Relaxed crystal structures

Cu2HgSiSe2S2 (C2), relaxed in r2SCAN:
{"group": "C2", "cell": {"a": 11.887, "b": 5.598, "c": 5.61, "beta": 117.3}, "sites": [["Cu", "4c", 0.2498, 0, 0.2795], ["Hg", "2a", 0, 0.5083, 0], ["Si", "2b", 0, 0.0221, 0.5], ["Se", "4c", 0.1364, 0.7908, 0.8527], ["S", "4c", 0.1274, 0.2284, 0.4066]]}

Cu2HgGeTe2S2 (C2), relaxed in r2SCAN:
{"group": "C2", "cell": {"a": 12.526, "b": 5.833, "c": 5.845, "beta": 116.16}, "sites": [["Cu", "4c", 0.2496, 0, 0.3029], ["Hg", "2a", 0, 0.4953, 0], ["Ge", "2b", 0, 0.0441, 0.5], ["Te", "4c", 0.1439, 0.7823, 0.8708], ["S", "4c", 0.1315, 0.2437, 0.3991]]}

Cu2CdSiTe2S2 (C2), relaxed in r2SCAN:
{"group": "C2", "cell": {"a": 12.274, "b": 5.803, "c": 5.784, "beta": 115.83}, "sites": [["Cu", "4c", 0.2497, 0, 0.3006], ["Cd", "2a", 0, 0.4781, 0], ["Si", "2b", 0, 0.0432, 0.5], ["Te", "4c", 0.1384, 0.7876, 0.8629], ["S", "4c", 0.1262, 0.2369, 0.4043]]}

Cu2CdGeTe2S2 (C2), relaxed in r2SCAN:
{"group": "C2", "cell": {"a": 12.494, "b": 5.828, "c": 5.83, "beta": 116.02}, "sites": [["Cu", "4c", 0.2502, 0, 0.3027], ["Cd", "2a", 0, 0.4778, 0], ["Ge", "2b", 0, 0.0395, 0.5], ["Te", "4c", 0.142, 0.7789, 0.8724], ["S", "4c", 0.131, 0.243, 0.3987]]}
